Relaxed structures from a DFT study of the etch step *AlF + *N + HF(g) + H2O(g) → *AlF-F + *N-H + H2O(g) (HF splitting its H-F bond over AlF and N, with H2O as the proton's relay) on AlN(0001), with three F for every four top Al atoms

They can include metastable forms, forms that only their symmetry keeps from distorting, and reference structures, such as a clean host or a free molecule. Many lattices were held, and may come from another functional. Learned potentials proposed many of the starting structures, and made any amorphous part.

A slab (48 Al, 10 F, 12 H, 48 N and 1 O atoms), relaxed in r2SCAN+rVV10 with the first 57 atoms held:
119
Lattice="10.7517 0 0 -5.3759 9.3113 0 0 0 25" pbc="T T F"
H 1.787 0.009 6
H -0.885 1.552 6
H 1.787 3.095 6
H 7.163 3.113 6
H 4.49 4.656 6
H 1.787 6.216 6
H 7.163 6.198 6
H -0.885 7.759 6
H 1.787 9.302 6
N 7.169 0.002 7.022
N 4.48 1.552 7.022
N 9.854 1.552 7.023
N 1.793 3.105 7.023
N 7.169 3.102 7.022
N -0.896 4.656 7.022
N 4.478 4.656 7.023
N -3.583 6.209 7.022
N 1.793 6.206 7.023
N -0.898 7.759 7.023
N 4.48 7.759 7.022
N -3.583 9.309 7.023
Al 3.621 0.064 7.586
Al 0.896 1.552 7.617
Al 6.198 1.552 7.586
Al 3.621 3.04 7.586
Al -1.755 3.167 7.586
Al 0.823 4.656 7.586
Al 6.272 4.656 7.617
Al -1.755 6.144 7.586
Al 3.621 6.271 7.586
Al 0.896 7.759 7.617
Al 6.198 7.759 7.586
Al 3.621 9.248 7.586
N 3.584 0 9.481
N 8.96 0 9.481
N 0.896 1.552 9.481
N 6.272 1.552 9.481
N -1.792 3.104 9.481
N 3.584 3.104 9.481
N 0.896 4.656 9.481
N 6.272 4.656 9.481
N -1.792 6.207 9.481
N 3.584 6.207 9.481
N -4.48 7.759 9.481
N 0.896 7.759 9.481
Al 1.792 0 10.069
Al 7.168 0 10.069
Al -0.896 1.552 10.069
Al 4.48 1.552 10.069
Al 1.792 3.104 10.069
Al 7.168 3.104 10.069
Al -0.896 4.656 10.069
Al 4.48 4.656 10.069
Al -3.584 6.207 10.069
Al 1.792 6.207 10.069
Al -0.896 7.759 10.069
Al 4.48 7.759 10.069
N 4.51 1.537 11.909
N 1.762 3.114 11.907
N 4.478 4.66 11.927
N -0.887 7.749 11.942
N 1.804 0.024 11.961
N 9.835 1.542 11.956
N 7.161 3.124 11.958
N -0.897 4.643 11.953
N 1.801 6.211 11.968
N 7.149 6.216 11.982
N 4.494 7.754 11.992
N 1.794 9.299 11.962
Al 3.57 3.083 12.43
Al 3.621 0.007 12.544
Al 0.878 1.584 12.549
Al -1.784 6.198 12.54
Al 6.288 1.556 12.569
Al 8.947 3.1 12.596
Al 6.237 4.65 12.596
Al 0.895 4.66 12.584
Al 3.59 6.185 12.606
Al -4.461 7.801 12.591
Al 0.895 7.751 12.605
Al 3.575 9.301 12.598
N 3.535 3.017 14.216
N 3.675 0.026 14.415
N 0.862 1.633 14.403
N 6.307 1.568 14.443
N -1.804 6.188 14.405
N 8.933 3.091 14.488
N 0.894 4.663 14.471
N 6.187 4.68 14.502
N 3.628 6.155 14.516
N 0.869 7.743 14.489
N 3.582 9.262 14.51
N -4.409 7.863 14.554
Al -3.576 6.208 14.918
Al 1.913 0.22 15.016
Al 4.506 1.649 14.996
Al 1.873 3.136 15.032
Al -0.929 7.745 15.049
Al 4.507 7.725 15.012
Al 9.856 1.545 15.077
Al 7.135 3.132 15.142
Al 4.334 4.436 15.101
Al -0.895 4.646 15.059
Al 1.761 9.304 15.105
Al 1.805 6.2 15.155
F 2.494 1.29 16.335
F 4.944 2.922 16.261
F 2.79 4.163 16.275
F 6.994 0.222 16.749
F -0.655 1.367 16.722
F -0.889 4.854 16.719
F -1.509 7.736 16.67
F 7.368 3.652 16.771
O -3.55 6.157 16.845
F 1.944 6.613 16.765
F 4.92 7.359 16.868
H 5.794 6.942 17.049
H 7.312 5.156 17.06
H -2.707 6.639 17.103

A slab (48 Al, 10 F, 12 H, 48 N and 1 O atoms), relaxed in r2SCAN+rVV10 with the first 57 atoms held:
119
Lattice="10.7517 0 0 -5.3759 9.3113 0 0 0 25" pbc="T T F"
H 1.787 0.009 6
H -0.885 1.552 6
H 1.787 3.095 6
H 7.163 3.113 6
H 4.49 4.656 6
H 1.787 6.216 6
H 7.163 6.198 6
H -0.885 7.759 6
H 1.787 9.302 6
N 7.169 0.002 7.022
N 4.48 1.552 7.022
N 9.854 1.552 7.023
N 1.793 3.105 7.023
N 7.169 3.102 7.022
N -0.896 4.656 7.022
N 4.478 4.656 7.023
N -3.583 6.209 7.022
N 1.793 6.206 7.023
N -0.898 7.759 7.023
N 4.48 7.759 7.022
N -3.583 9.309 7.023
Al 3.621 0.064 7.586
Al 0.896 1.552 7.617
Al 6.198 1.552 7.586
Al 3.621 3.04 7.586
Al -1.755 3.167 7.586
Al 0.823 4.656 7.586
Al 6.272 4.656 7.617
Al -1.755 6.144 7.586
Al 3.621 6.271 7.586
Al 0.896 7.759 7.617
Al 6.198 7.759 7.586
Al 3.621 9.248 7.586
N 3.584 0 9.481
N 8.96 0 9.481
N 0.896 1.552 9.481
N 6.272 1.552 9.481
N -1.792 3.104 9.481
N 3.584 3.104 9.481
N 0.896 4.656 9.481
N 6.272 4.656 9.481
N -1.792 6.207 9.481
N 3.584 6.207 9.481
N -4.48 7.759 9.481
N 0.896 7.759 9.481
Al 1.792 0 10.069
Al 7.168 0 10.069
Al -0.896 1.552 10.069
Al 4.48 1.552 10.069
Al 1.792 3.104 10.069
Al 7.168 3.104 10.069
Al -0.896 4.656 10.069
Al 4.48 4.656 10.069
Al -3.584 6.207 10.069
Al 1.792 6.207 10.069
Al -0.896 7.759 10.069
Al 4.48 7.759 10.069
N 1.803 0.035 11.941
N 4.501 1.525 11.908
N 9.829 1.548 11.941
N 1.792 3.119 11.908
N 1.798 9.277 11.939
N 7.149 3.132 11.961
N -0.891 4.647 11.986
N 4.498 4.669 11.953
N 1.797 6.201 11.967
N 7.144 6.222 11.985
N -0.907 7.735 11.962
N 4.492 7.76 11.962
Al 6.289 1.533 12.507
Al 0.878 1.596 12.512
Al 3.597 3.085 12.459
Al -1.77 9.31 12.55
Al 8.932 3.094 12.575
Al 0.922 4.642 12.592
Al -1.827 6.193 12.611
Al 3.592 6.207 12.588
Al 0.884 7.739 12.592
Al -4.469 7.809 12.55
Al 3.582 9.296 12.578
Al 6.263 4.681 12.675
N 6.307 1.453 14.348
N 0.846 1.684 14.343
N 3.62 3.014 14.258
N 3.632 0.009 14.441
N 8.894 3.085 14.473
N 0.971 4.604 14.517
N -1.825 6.128 14.489
N 3.608 6.202 14.485
N 0.857 7.717 14.473
N -4.465 8.034 14.469
N 3.6 9.27 14.472
N 6.222 4.615 14.614
H -3.869 7.251 14.732
Al 1.875 0.302 14.971
Al 9.855 1.548 15.033
Al 4.549 1.579 14.985
Al 4.346 4.542 15.046
Al -0.805 4.59 14.954
Al 1.791 9.254 15.049
Al 7.053 2.942 15.098
Al 1.967 3.068 15.12
Al 1.804 6.2 15.144
Al -0.945 7.716 15.073
Al 4.503 7.747 15.091
Al 7.66 5.323 15.766
F 2.351 1.514 16.284
F 3.031 4.207 16.305
F 5.055 2.375 16.424
F -1.379 4.884 16.586
F 7.158 0.23 16.687
F -0.636 1.566 16.682
F 7.321 3.722 16.663
F 4.861 7.476 16.745
F -1.368 7.821 16.73
F 1.629 6.412 16.781
O -3.559 6.533 17.031
H 6.289 6.97 17.09
H -2.799 7.143 17.233

A slab (48 Al, 10 F, 12 H, 48 N and 1 O atoms), relaxed in r2SCAN+rVV10 with the first 57 atoms held:
119
Lattice="10.7517 0 0 -5.3759 9.3113 0 0 0 25" pbc="T T F"
H 1.787 0.009 6
H -0.885 1.552 6
H 1.787 3.095 6
H 7.163 3.113 6
H 4.49 4.656 6
H 1.787 6.216 6
H 7.163 6.198 6
H -0.885 7.759 6
H 1.787 9.302 6
N 7.169 0.002 7.022
N 4.48 1.552 7.022
N 9.854 1.552 7.023
N 1.793 3.105 7.023
N 7.169 3.102 7.022
N -0.896 4.656 7.022
N 4.478 4.656 7.023
N -3.583 6.209 7.022
N 1.793 6.206 7.023
N -0.898 7.759 7.023
N 4.48 7.759 7.022
N -3.583 9.309 7.023
Al 3.621 0.064 7.586
Al 0.896 1.552 7.617
Al 6.198 1.552 7.586
Al 3.621 3.04 7.586
Al -1.755 3.167 7.586
Al 0.823 4.656 7.586
Al 6.272 4.656 7.617
Al -1.755 6.144 7.586
Al 3.621 6.271 7.586
Al 0.896 7.759 7.617
Al 6.198 7.759 7.586
Al 3.621 9.248 7.586
N 3.584 0 9.481
N 8.96 0 9.481
N 0.896 1.552 9.481
N 6.272 1.552 9.481
N -1.792 3.104 9.481
N 3.584 3.104 9.481
N 0.896 4.656 9.481
N 6.272 4.656 9.481
N -1.792 6.207 9.481
N 3.584 6.207 9.481
N -4.48 7.759 9.481
N 0.896 7.759 9.481
Al 1.792 0 10.069
Al 7.168 0 10.069
Al -0.896 1.552 10.069
Al 4.48 1.552 10.069
Al 1.792 3.104 10.069
Al 7.168 3.104 10.069
Al -0.896 4.656 10.069
Al 4.48 4.656 10.069
Al -3.584 6.207 10.069
Al 1.792 6.207 10.069
Al -0.896 7.759 10.069
Al 4.48 7.759 10.069
N 9.861 1.538 11.949
N 4.482 1.559 11.94
N 7.156 3.115 11.949
N -0.887 4.624 11.925
N 7.162 6.21 11.929
N -0.883 7.791 11.92
N 1.783 3.11 11.958
N 4.498 4.662 11.959
N 1.777 6.209 11.98
N 4.49 7.753 11.975
N -3.6 9.307 11.958
N 1.796 9.304 11.966
Al -1.775 6.209 12.421
Al 3.569 0.021 12.547
Al 3.584 3.106 12.548
Al 8.946 3.079 12.547
Al 0.896 1.553 12.595
Al 6.273 1.556 12.574
Al 0.877 4.649 12.598
Al 6.295 4.674 12.604
Al 3.584 6.202 12.56
Al -4.463 7.744 12.616
Al 0.88 7.77 12.596
Al 3.59 9.308 12.59
N -1.71 6.21 14.21
N 3.555 0.038 14.414
N 6.274 1.556 14.447
N 3.587 3.12 14.409
N 8.924 3.062 14.412
N 0.903 1.573 14.47
N 0.829 4.661 14.542
N 6.32 4.718 14.512
N 3.571 6.186 14.453
N -4.443 7.702 14.545
N 0.835 7.764 14.515
N 3.6 9.29 14.484
Al -1.036 4.651 14.941
Al -1.022 7.763 14.942
Al 4.475 1.558 15.034
Al 4.506 4.64 14.988
Al 1.768 6.216 15.037
Al 4.495 7.738 15.027
Al 1.788 0.011 15.144
Al 7.156 0.018 15.104
Al -0.888 1.56 15.094
Al 1.807 3.106 15.095
Al 7.161 3.103 15.118
Al -3.33 6.209 15.119
F -2.229 4.964 16.276
F -2.175 7.452 16.289
F 4.344 1.55 16.694
F -0.974 1.818 16.731
F 2.063 3.412 16.739
F 1.46 0.1 16.768
F 6.739 3.102 16.761
O 4.514 4.401 16.833
F 2.127 6.397 16.763
F 4.147 7.507 16.779
F 1.785 9.216 16.76
H 3.161 7.01 16.916
H 5.301 3.839 17.091
H 3.692 3.933 17.128

A slab (48 Al, 10 F, 12 H, 48 N and 1 O atoms), relaxed in r2SCAN+rVV10 with the first 57 atoms held:
119
Lattice="10.7517 0 0 -5.3759 9.3113 0 0 0 25" pbc="T T F"
H 1.787 0.009 6
H -0.885 1.552 6
H 1.787 3.095 6
H 7.163 3.113 6
H 4.49 4.656 6
H 1.787 6.216 6
H 7.163 6.198 6
H -0.885 7.759 6
H 1.787 9.302 6
N 7.169 0.002 7.022
N 4.48 1.552 7.022
N 9.854 1.552 7.023
N 1.793 3.105 7.023
N 7.169 3.102 7.022
N -0.896 4.656 7.022
N 4.478 4.656 7.023
N -3.583 6.209 7.022
N 1.793 6.206 7.023
N -0.898 7.759 7.023
N 4.48 7.759 7.022
N -3.583 9.309 7.023
Al 3.621 0.064 7.586
Al 0.896 1.552 7.617
Al 6.198 1.552 7.586
Al 3.621 3.04 7.586
Al -1.755 3.167 7.586
Al 0.823 4.656 7.586
Al 6.272 4.656 7.617
Al -1.755 6.144 7.586
Al 3.621 6.271 7.586
Al 0.896 7.759 7.617
Al 6.198 7.759 7.586
Al 3.621 9.248 7.586
N 3.584 0 9.481
N 8.96 0 9.481
N 0.896 1.552 9.481
N 6.272 1.552 9.481
N -1.792 3.104 9.481
N 3.584 3.104 9.481
N 0.896 4.656 9.481
N 6.272 4.656 9.481
N -1.792 6.207 9.481
N 3.584 6.207 9.481
N -4.48 7.759 9.481
N 0.896 7.759 9.481
Al 1.792 0 10.069
Al 7.168 0 10.069
Al -0.896 1.552 10.069
Al 4.48 1.552 10.069
Al 1.792 3.104 10.069
Al 7.168 3.104 10.069
Al -0.896 4.656 10.069
Al 4.48 4.656 10.069
Al -3.584 6.207 10.069
Al 1.792 6.207 10.069
Al -0.896 7.759 10.069
Al 4.48 7.759 10.069
N 1.821 3.083 11.915
N -0.93 4.662 11.923
N 4.488 4.672 11.947
N 1.786 6.218 11.922
N 7.152 6.208 11.949
N 1.786 0.002 11.959
N 4.499 1.543 11.951
N -0.884 1.567 11.974
N 7.17 3.097 11.978
N -0.887 7.762 11.951
N 4.466 7.755 11.969
N 1.791 9.3 11.97
Al 0.887 4.643 12.416
Al 3.622 3.106 12.541
Al 3.591 0 12.568
Al 8.958 0.008 12.571
Al 6.279 1.538 12.615
Al 0.918 1.568 12.572
Al -1.79 3.121 12.597
Al 6.269 4.654 12.599
Al -1.809 6.226 12.553
Al 3.552 6.196 12.587
Al 0.896 7.742 12.611
Al 6.262 7.757 12.567
N 0.859 4.581 14.205
N 3.573 0.002 14.442
N 3.656 3.119 14.4
N -1.827 6.238 14.423
N 8.982 0.029 14.464
N 6.291 1.513 14.52
N 0.956 1.607 14.483
N -1.75 3.152 14.529
N 6.272 4.651 14.476
N 3.491 6.196 14.49
N 0.899 7.697 14.507
N 6.24 7.774 14.462
Al 1.882 3.22 14.922
Al -0.825 4.767 14.944
Al 1.807 0.003 15.01
Al -0.859 1.58 15.025
Al 4.437 7.742 14.99
Al 4.472 1.55 15.084
Al 7.171 3.106 15.126
Al 4.476 4.673 15.124
Al 1.642 6.016 15.085
Al 7.157 6.209 15.086
Al -0.909 7.759 15.126
Al 1.803 9.256 15.11
F 2.179 4.31 16.298
F 0.062 5.653 16.266
F 4.187 1.72 16.713
F -3.549 6.379 16.737
F 1.449 0.185 16.775
F -0.535 1.362 16.754
F 7.321 3.05 16.777
F 4.664 5.102 16.754
O 4.377 7.707 16.845
F -0.996 8.058 16.754
F 2.104 8.974 16.76
H 0.527 0.736 16.908
H 4.534 6.794 17.198
H 3.553 8.119 17.202

A slab (48 Al, 10 F, 12 H, 48 N and 1 O atoms), relaxed in r2SCAN+rVV10 with the first 57 atoms held:
119
Lattice="10.7517 0 0 -5.3759 9.3113 0 0 0 25" pbc="T T F"
H 1.787 0.009 6
H -0.885 1.552 6
H 1.787 3.095 6
H 7.163 3.113 6
H 4.49 4.656 6
H 1.787 6.216 6
H 7.163 6.198 6
H -0.885 7.759 6
H 1.787 9.302 6
N 7.169 0.002 7.022
N 4.48 1.552 7.022
N 9.854 1.552 7.023
N 1.793 3.105 7.023
N 7.169 3.102 7.022
N -0.896 4.656 7.022
N 4.478 4.656 7.023
N -3.583 6.209 7.022
N 1.793 6.206 7.023
N -0.898 7.759 7.023
N 4.48 7.759 7.022
N -3.583 9.309 7.023
Al 3.621 0.064 7.586
Al 0.896 1.552 7.617
Al 6.198 1.552 7.586
Al 3.621 3.04 7.586
Al -1.755 3.167 7.586
Al 0.823 4.656 7.586
Al 6.272 4.656 7.617
Al -1.755 6.144 7.586
Al 3.621 6.271 7.586
Al 0.896 7.759 7.617
Al 6.198 7.759 7.586
Al 3.621 9.248 7.586
N 3.584 0 9.481
N 8.96 0 9.481
N 0.896 1.552 9.481
N 6.272 1.552 9.481
N -1.792 3.104 9.481
N 3.584 3.104 9.481
N 0.896 4.656 9.481
N 6.272 4.656 9.481
N -1.792 6.207 9.481
N 3.584 6.207 9.481
N -4.48 7.759 9.481
N 0.896 7.759 9.481
Al 1.792 0 10.069
Al 7.168 0 10.069
Al -0.896 1.552 10.069
Al 4.48 1.552 10.069
Al 1.792 3.104 10.069
Al 7.168 3.104 10.069
Al -0.896 4.656 10.069
Al 4.48 4.656 10.069
Al -3.584 6.207 10.069
Al 1.792 6.207 10.069
Al -0.896 7.759 10.069
Al 4.48 7.759 10.069
N 1.819 3.077 11.922
N -0.929 4.662 11.923
N 4.485 4.671 11.946
N 1.785 6.214 11.923
N 7.153 6.21 11.948
N 1.787 0.007 11.962
N 4.5 1.547 11.952
N -0.878 1.568 11.973
N 7.168 3.099 11.975
N -0.884 7.759 11.952
N 4.463 7.758 11.96
N 1.788 9.301 11.97
Al 0.887 4.639 12.421
Al 3.618 3.108 12.547
Al -1.806 6.222 12.549
Al 6.256 7.762 12.549
Al 3.595 0 12.562
Al 8.958 0.015 12.57
Al 6.28 1.541 12.616
Al 0.915 1.567 12.601
Al -1.789 3.117 12.599
Al 6.267 4.655 12.586
Al 3.553 6.2 12.58
Al 0.9 7.739 12.614
N 0.857 4.571 14.212
N 8.976 0.034 14.448
N 3.655 3.127 14.413
N -1.833 6.233 14.431
N 6.231 7.773 14.437
N -1.788 9.309 14.43
N 6.293 1.525 14.528
N 0.966 1.598 14.535
N -1.761 3.152 14.508
N 6.268 4.671 14.467
N 3.497 6.205 14.476
N 0.905 7.688 14.516
Al -0.832 4.744 14.948
Al 1.88 3.221 14.95
Al 7.146 6.223 15.014
Al 4.426 7.761 14.974
Al -3.558 9.31 15.015
Al -0.871 1.582 15.102
Al 4.472 1.551 15.079
Al 7.179 3.122 15.117
Al 4.472 4.692 15.118
Al 1.658 6 15.093
Al -0.897 7.759 15.111
Al 1.812 9.261 15.105
F 2.234 4.434 16.265
F 0.02 5.598 16.285
F 4.162 1.691 16.708
F 4.73 5.167 16.735
F -3.546 6.641 16.738
F -0.783 1.492 16.763
F 7.248 3.28 16.768
O 4.351 7.733 16.828
F -1.036 7.971 16.753
F -3.601 8.938 16.76
F 2.067 9.008 16.763
H -3.529 7.827 16.899
H 4.406 6.814 17.189
H 3.596 8.253 17.197

A slab (48 Al, 10 F, 10 H and 48 N atoms), relaxed in r2SCAN+rVV10 with the first 57 atoms held:
116
Lattice="10.7517 0 0 -5.3759 9.3113 0 0 0 25" pbc="T T F"
H 1.787 0.009 6
H -0.885 1.552 6
H 1.787 3.095 6
H 7.163 3.113 6
H 4.49 4.656 6
H 1.787 6.216 6
H 7.163 6.198 6
H -0.885 7.759 6
H 1.787 9.302 6
N 7.169 0.002 7.022
N 4.48 1.552 7.022
N 9.854 1.552 7.023
N 1.793 3.105 7.023
N 7.169 3.102 7.022
N -0.896 4.656 7.022
N 4.478 4.656 7.023
N -3.583 6.209 7.022
N 1.793 6.206 7.023
N -0.898 7.759 7.023
N 4.48 7.759 7.022
N -3.583 9.309 7.023
Al 3.621 0.064 7.586
Al 0.896 1.552 7.617
Al 6.198 1.552 7.586
Al 3.621 3.04 7.586
Al -1.755 3.167 7.586
Al 0.823 4.656 7.586
Al 6.272 4.656 7.617
Al -1.755 6.144 7.586
Al 3.621 6.271 7.586
Al 0.896 7.759 7.617
Al 6.198 7.759 7.586
Al 3.621 9.248 7.586
N 3.584 0 9.481
N 8.96 0 9.481
N 0.896 1.552 9.481
N 6.272 1.552 9.481
N -1.792 3.104 9.481
N 3.584 3.104 9.481
N 0.896 4.656 9.481
N 6.272 4.656 9.481
N -1.792 6.207 9.481
N 3.584 6.207 9.481
N -4.48 7.759 9.481
N 0.896 7.759 9.481
Al 1.792 0 10.069
Al 7.168 0 10.069
Al -0.896 1.552 10.069
Al 4.48 1.552 10.069
Al 1.792 3.104 10.069
Al 7.168 3.104 10.069
Al -0.896 4.656 10.069
Al 4.48 4.656 10.069
Al -3.584 6.207 10.069
Al 1.792 6.207 10.069
Al -0.896 7.759 10.069
Al 4.48 7.759 10.069
N 7.197 3.099 11.923
N 4.484 4.636 11.909
N -0.933 4.662 11.94
N 1.762 6.194 11.903
N 7.132 6.223 11.917
N -0.886 7.79 11.941
N 1.825 9.295 11.935
N 4.48 1.544 11.951
N -0.859 1.558 12.033
N 1.798 3.109 11.995
N 4.463 7.761 11.955
N -3.583 9.306 12.043
Al 6.291 1.539 12.499
Al 6.273 4.643 12.481
Al 0.849 4.677 12.55
Al -1.825 6.246 12.477
Al 3.552 6.175 12.48
Al 0.916 7.747 12.534
Al -1.788 3.114 12.622
Al 3.62 3.098 12.593
Al 6.233 7.74 12.601
Al 3.595 9.309 12.63
Al 3.609 0.011 12.66
Al 0.942 1.565 12.696
N 6.383 1.535 14.317
N 6.272 4.609 14.307
N 3.474 6.074 14.288
N -1.905 6.335 14.303
N 0.738 4.731 14.413
N 0.95 7.716 14.385
N 3.671 3.12 14.488
N 6.039 7.505 14.521
N 3.759 0.03 14.581
N -1.801 3.156 14.569
N 3.602 9.296 14.572
N 1.022 1.69 14.679
Al 7.095 3.104 14.981
Al 1.877 3.391 15.008
Al 4.539 4.718 14.994
Al 7.151 6.043 15.029
Al -0.803 7.679 14.973
H -4.341 8.299 15.029
Al 1.725 9.284 15.027
Al -1.039 4.859 15.06
Al 1.794 6.175 15.13
Al 4.201 7.554 15.107
Al -0.86 1.583 15.173
Al 4.751 1.645 15.267
Al 2.309 0.628 15.571
F 5.835 2.889 16.325
F 2.258 4.581 16.348
F -2.749 5.105 16.327
F -0.333 6.378 16.276
F 2.795 7.353 16.33
F 6.048 0.168 16.438
F 5.011 5.716 16.374
F 3.417 1.578 16.607
F -3.697 8.829 16.658
F -0.936 1.631 16.844

A slab (48 Al, 10 F, 10 H and 48 N atoms), relaxed in r2SCAN+rVV10 with the first 57 atoms held:
116
Lattice="10.7517 0 0 -5.3759 9.3113 0 0 0 25" pbc="T T F"
H 1.787 0.009 6
H -0.885 1.552 6
H 1.787 3.095 6
H 7.163 3.113 6
H 4.49 4.656 6
H 1.787 6.216 6
H 7.163 6.198 6
H -0.885 7.759 6
H 1.787 9.302 6
N 7.169 0.002 7.022
N 4.48 1.552 7.022
N 9.854 1.552 7.023
N 1.793 3.105 7.023
N 7.169 3.102 7.022
N -0.896 4.656 7.022
N 4.478 4.656 7.023
N -3.583 6.209 7.022
N 1.793 6.206 7.023
N -0.898 7.759 7.023
N 4.48 7.759 7.022
N -3.583 9.309 7.023
Al 3.621 0.064 7.586
Al 0.896 1.552 7.617
Al 6.198 1.552 7.586
Al 3.621 3.04 7.586
Al -1.755 3.167 7.586
Al 0.823 4.656 7.586
Al 6.272 4.656 7.617
Al -1.755 6.144 7.586
Al 3.621 6.271 7.586
Al 0.896 7.759 7.617
Al 6.198 7.759 7.586
Al 3.621 9.248 7.586
N 3.584 0 9.481
N 8.96 0 9.481
N 0.896 1.552 9.481
N 6.272 1.552 9.481
N -1.792 3.104 9.481
N 3.584 3.104 9.481
N 0.896 4.656 9.481
N 6.272 4.656 9.481
N -1.792 6.207 9.481
N 3.584 6.207 9.481
N -4.48 7.759 9.481
N 0.896 7.759 9.481
Al 1.792 0 10.069
Al 7.168 0 10.069
Al -0.896 1.552 10.069
Al 4.48 1.552 10.069
Al 1.792 3.104 10.069
Al 7.168 3.104 10.069
Al -0.896 4.656 10.069
Al 4.48 4.656 10.069
Al -3.584 6.207 10.069
Al 1.792 6.207 10.069
Al -0.896 7.759 10.069
Al 4.48 7.759 10.069
N 4.472 1.563 11.897
N 1.758 3.097 11.948
N 7.171 3.128 11.948
N -0.88 4.647 11.919
N -3.596 6.238 11.933
N -0.867 7.757 11.907
N 1.787 0.002 11.963
N 9.853 1.52 11.954
N 4.482 4.654 11.97
N 1.827 6.199 11.998
N 4.48 7.757 12.043
N 1.77 9.309 11.952
Al 3.609 0.006 12.499
Al 6.233 1.568 12.506
Al -1.766 3.095 12.49
Al 3.556 3.077 12.538
Al -1.788 6.213 12.469
Al 0.889 1.541 12.605
Al 0.892 4.656 12.598
Al 6.279 4.707 12.554
Al 0.897 7.739 12.58
Al 3.544 9.308 12.601
Al 3.618 6.187 12.691
Al -4.457 7.772 12.679
N 3.691 0.004 14.315
N -1.725 6.203 14.274
N 6.19 1.671 14.363
N 3.493 3.009 14.368
N -1.781 3.098 14.361
N 6.324 4.714 14.439
N 8.693 0.2 14.507
N 0.859 1.532 14.509
N 0.838 4.66 14.502
N 0.879 7.728 14.473
N -4.321 7.778 14.594
Al 7.181 3.143 14.725
N 3.681 6.05 14.675
Al -0.971 7.747 14.95
Al 6.851 0.085 15.023
Al 4.55 4.359 15.033
Al -0.991 4.671 14.951
Al 1.976 0.091 15.05
Al -0.925 1.606 15.105
Al 1.775 3.111 15.106
H 3.679 8.748 15.073
Al 4.418 1.545 15.241
Al 1.794 6.183 15.174
Al -3.305 6.183 15.301
Al 4.974 7.127 15.557
F 5.616 0.316 16.344
F 5.015 3.167 16.338
F -2.241 4.872 16.304
F -2.124 7.53 16.341
F 2.874 1.053 16.351
F 6.085 6.171 16.591
F 4.273 8.173 16.65
F -1.051 1.846 16.747
F 1.968 3.521 16.714
F 1.582 6.43 16.807

A slab (48 Al, 10 F, 10 H and 48 N atoms), relaxed in r2SCAN+rVV10 with the first 57 atoms held:
116
Lattice="10.7517 0 0 -5.3759 9.3113 0 0 0 25" pbc="T T F"
H 1.787 0.009 6
H -0.885 1.552 6
H 1.787 3.095 6
H 7.163 3.113 6
H 4.49 4.656 6
H 1.787 6.216 6
H 7.163 6.198 6
H -0.885 7.759 6
H 1.787 9.302 6
N 7.169 0.002 7.022
N 4.48 1.552 7.022
N 9.854 1.552 7.023
N 1.793 3.105 7.023
N 7.169 3.102 7.022
N -0.896 4.656 7.022
N 4.478 4.656 7.023
N -3.583 6.209 7.022
N 1.793 6.206 7.023
N -0.898 7.759 7.023
N 4.48 7.759 7.022
N -3.583 9.309 7.023
Al 3.621 0.064 7.586
Al 0.896 1.552 7.617
Al 6.198 1.552 7.586
Al 3.621 3.04 7.586
Al -1.755 3.167 7.586
Al 0.823 4.656 7.586
Al 6.272 4.656 7.617
Al -1.755 6.144 7.586
Al 3.621 6.271 7.586
Al 0.896 7.759 7.617
Al 6.198 7.759 7.586
Al 3.621 9.248 7.586
N 3.584 0 9.481
N 8.96 0 9.481
N 0.896 1.552 9.481
N 6.272 1.552 9.481
N -1.792 3.104 9.481
N 3.584 3.104 9.481
N 0.896 4.656 9.481
N 6.272 4.656 9.481
N -1.792 6.207 9.481
N 3.584 6.207 9.481
N -4.48 7.759 9.481
N 0.896 7.759 9.481
Al 1.792 0 10.069
Al 7.168 0 10.069
Al -0.896 1.552 10.069
Al 4.48 1.552 10.069
Al 1.792 3.104 10.069
Al 7.168 3.104 10.069
Al -0.896 4.656 10.069
Al 4.48 4.656 10.069
Al -3.584 6.207 10.069
Al 1.792 6.207 10.069
Al -0.896 7.759 10.069
Al 4.48 7.759 10.069
N 4.485 1.555 11.905
N 1.767 3.08 11.914
N -0.904 4.652 11.903
N 7.15 6.232 11.938
N -0.863 7.755 11.916
N -0.891 1.545 11.962
N 7.165 3.114 11.973
N 4.476 4.674 11.96
N 1.816 6.201 11.985
N 4.476 7.756 12.044
N -3.579 9.304 11.973
N 1.781 9.31 11.964
Al -1.767 3.119 12.544
Al 3.564 3.091 12.476
Al 0.875 4.634 12.518
Al -1.793 6.211 12.487
Al -1.755 9.307 12.516
Al 8.942 0.012 12.592
Al 0.903 1.54 12.597
Al 6.241 1.552 12.554
Al 6.268 4.699 12.559
Al 0.902 7.743 12.598
Al 3.589 6.195 12.694
Al -4.465 7.766 12.679
N 3.507 3.045 14.286
N 0.815 4.571 14.348
N -1.759 6.218 14.292
N 3.722 0.001 14.351
N -1.784 3.16 14.431
N 6.272 4.702 14.441
N 8.786 0.242 14.48
N 0.91 1.535 14.505
N 6.193 1.617 14.454
N 0.905 7.726 14.498
N -4.357 7.775 14.604
N 3.587 6.059 14.725
Al 7.167 3.149 14.792
Al 1.806 3.14 15.017
Al -0.955 7.712 15.004
Al 1.99 0.069 15.069
Al 6.997 0.051 15.095
Al 4.371 1.625 15.114
Al -0.875 1.669 15.097
Al 4.494 4.388 15.053
Al -0.938 4.768 15.088
Al 1.628 6.068 15.124
H 3.799 8.813 15.055
Al -3.368 6.155 15.271
Al 4.918 7.136 15.563
F 2.911 1.21 16.315
F 4.958 3.165 16.324
F -2.39 4.912 16.326
F 0.179 5.941 16.312
F -2.165 7.661 16.357
F 2.215 3.993 16.472
F 6.009 6.166 16.588
F 6.557 0.098 16.715
F -0.807 1.928 16.746
F 4.194 8.151 16.673
